Relaxed surfaces of Ca2Ta2O7 (Fd-3m)

Miller indices refer to the conventional cell with roughly a = 10.4 Å. A slab's termination, or an adsorbate's site, needn't be the most stable one. Unless it was free, the lattice is the bulk crystal's, which may come from another functional.

A (100) slab with Ca6O10 beyond the crystal's formula (Ca26O80Ta20, net moment 4 μB), relaxed in r2SCAN+rVV10:
126
Lattice="7.3571 0 0 0 14.7141 0 0 0 30.6267" pbc="T T F"
Ca 0 0.003 8.041
Ca 0 7.694 8.039
Ca 0 3.74 8.058
O 2.121 8.087 8.68
O 5.236 8.087 8.68
O 2.096 0.381 8.78
O 5.261 0.381 8.78
O 2.086 3.396 8.801
O 5.271 3.396 8.801
O 0 5.704 8.834
O 0 12.867 9.001
O 3.019 10.845 9.152
O 4.338 10.845 9.152
O 0 1.875 9.422
O 0 9.349 9.61
Ta 1.948 1.876 9.885
Ta 5.409 1.876 9.885
Ta 1.888 9.095 10.188
Ta 5.469 9.095 10.188
Ca 1.795 5.426 10.275
Ca 5.562 5.426 10.275
Ca 1.795 12.985 10.277
Ca 5.562 12.985 10.277
O 3.679 1.874 10.818
O 3.679 9.099 11.031
O 1.438 0.474 11.424
O 5.919 0.474 11.424
O 1.43 3.27 11.433
O 5.927 3.27 11.433
O 3.679 5.534 11.408
O 1.436 7.703 11.398
O 5.921 7.703 11.398
O 1.472 10.743 11.366
O 5.885 10.743 11.366
O 3.679 12.945 11.435
O 0 5.528 11.996
O 0 12.935 12.021
Ta 0 0.11 12.613
Ta 0 11.064 12.634
Ca 3.679 0.113 12.671
Ta 0 3.633 12.654
Ca 3.679 3.681 12.7
Ca 3.679 11.054 12.74
Ta 0 7.323 12.814
Ca 3.679 7.33 12.775
O 0 9.207 13.326
O 0 1.862 13.506
O 3.679 1.875 14.029
O 1.416 4.13 14.02
O 5.941 4.13 14.02
O 1.431 6.969 14.035
O 5.926 6.969 14.035
O 1.406 11.454 13.994
O 5.951 11.454 13.994
O 1.428 14.328 14.006
O 5.929 14.328 14.006
O 3.679 9.207 14.062
O 3.679 5.538 14.605
O 3.679 12.839 14.59
Ca 1.839 1.839 15.313
Ca 5.518 1.839 15.313
Ca 1.839 9.196 15.313
Ca 5.518 9.196 15.313
Ta 1.823 12.934 15.257
Ta 5.534 12.934 15.257
Ta 1.855 5.458 15.37
Ta 5.502 5.458 15.37
O 0 5.553 16.036
O 0 12.854 16.021
O 0 1.803 16.598
O 2.251 4.065 16.621
O 5.106 4.065 16.621
O 2.272 6.938 16.633
O 5.085 6.938 16.633
O 0 9.186 16.564
O 2.248 11.423 16.592
O 5.109 11.423 16.592
O 2.263 14.262 16.607
O 5.094 14.262 16.607
O 3.679 1.816 17.121
O 3.679 9.186 17.3
Ta 3.679 11.07 17.813
Ca 0 7.338 17.887
Ca 0 11.063 17.852
Ca 0 14.712 17.926
Ta 3.679 0.045 17.973
Ca 0 3.566 17.956
Ta 3.679 3.568 18.014
Ta 3.679 7.328 17.992
O 3.679 5.458 18.605
O 3.679 12.865 18.631
O 2.248 0.408 19.193
O 5.109 0.408 19.193
O 2.241 3.205 19.203
O 5.117 3.205 19.203
O 0 5.447 19.192
O 2.243 10.69 19.229
O 5.114 10.69 19.229
O 0 12.859 19.219
O 2.207 7.65 19.261
O 5.15 7.65 19.261
O 0 9.294 19.596
O 0 1.805 19.809
Ca 1.883 5.408 20.35
Ca 5.474 5.408 20.35
Ta 1.791 9.298 20.439
Ta 5.566 9.298 20.439
Ca 1.884 12.967 20.352
Ca 5.473 12.967 20.352
Ta 1.731 1.802 20.741
Ta 5.626 1.802 20.741
O 3.679 9.043 21.016
O 3.679 1.803 21.204
O 0.66 7.548 21.475
O 6.697 7.548 21.475
O 3.679 5.526 21.626
O 1.592 0.283 21.826
O 5.765 0.283 21.826
O 1.583 3.297 21.847
O 5.774 3.297 21.847
O 3.679 12.688 21.793
O 1.557 10.306 21.947
O 5.8 10.306 21.947
Ca 3.679 3.675 22.585
Ca 3.679 10.698 22.588
Ca 3.679 14.652 22.568

A (100) slab with Ca4O2 beyond the crystal's formula (Ca20O58Ta16), relaxed in r2SCAN+rVV10:
94
Lattice="10.4044 0 0 0 10.4044 0 0 0 28.0256" pbc="T T F"
Ca 0.012 2.745 7.98
Ca 7.643 10.176 7.963
O 8.58 8.117 8.514
O 9.076 1.207 8.734
O 1.709 1.554 8.74
O 6.031 1.167 8.758
O 3.98 3.583 8.913
O 9.063 4.367 8.904
O 1.247 4.095 9.452
O 6.41 9.086 9.574
Ta 2.695 2.713 9.846
Ta 5.212 0.148 10.049
Ca 0.172 0.262 10.206
Ca 7.717 2.497 10.154
Ta 7.848 7.902 10.166
Ca 5.032 5.043 10.339
Ta 10.162 5.021 10.251
Ca 2.674 7.917 10.453
O 3.821 1.32 10.751
O 9.103 6.538 10.858
O 6.39 6.936 11.179
O 8.647 9.219 11.246
O 1.279 1.98 11.406
O 6.474 3.863 11.377
O 1.268 5.982 11.372
O 1.293 9.166 11.44
O 6.422 0.779 11.506
O 3.286 3.883 11.494
O 9.546 3.874 11.536
O 4.438 9.145 11.493
O 9.09 1.31 11.931
O 3.852 6.493 11.88
Ca 2.678 0.13 12.614
Ta 5.187 7.777 12.628
Ca 5.132 2.614 12.694
Ta 2.534 5.193 12.692
Ta 7.816 10.389 12.662
Ta 0.067 2.496 12.771
Ca 7.75 5.168 12.772
Ca 0.041 7.774 12.776
O 6.64 8.948 13.227
O 1.262 3.906 13.463
O 0.746 1.19 13.98
O 7.057 1.19 14.046
O 3.902 1.324 14.013
O 9.104 3.224 14.013
O 3.902 4.606 14.013
O 5.944 6.485 13.968
O 9.104 6.481 14.013
O 3.902 8.351 14.013
O 9.104 9.746 14.013
O 1.859 6.485 14.057
O 6.541 3.906 14.562
O 1.164 8.948 14.799
Ca 7.763 7.774 15.25
Ta 7.736 2.496 15.254
Ca 2.671 2.614 15.332
Ca 0.053 5.168 15.253
Ta 5.269 5.193 15.333
Ca 5.125 0.13 15.412
Ta 2.616 7.777 15.397
Ta 10.392 10.389 15.363
O 9.118 1.31 16.094
O 3.951 6.493 16.145
O 1.382 0.779 16.52
O 4.518 3.883 16.531
O 8.661 3.874 16.49
O 3.365 9.145 16.533
O 6.524 1.98 16.619
O 1.33 3.863 16.648
O 6.51 9.166 16.585
O 6.536 5.982 16.654
O 1.413 6.936 16.846
O 9.561 9.219 16.779
O 9.105 6.538 17.167
O 3.982 1.32 17.274
Ca 5.129 7.917 17.573
Ca 2.772 5.043 17.687
Ca 7.631 0.262 17.819
Ta 8.046 5.021 17.774
Ca 0.086 2.497 17.872
Ta 10.36 7.902 17.859
Ta 2.591 0.148 17.977
Ta 5.108 2.713 18.18
O 1.393 9.086 18.451
O 6.556 4.095 18.574
O 3.823 3.583 19.113
O 9.144 4.367 19.121
O 1.773 1.167 19.267
O 9.132 1.207 19.291
O 6.094 1.554 19.285
O 9.627 8.117 19.512
Ca 7.791 2.745 20.046
Ca 0.161 10.176 20.063
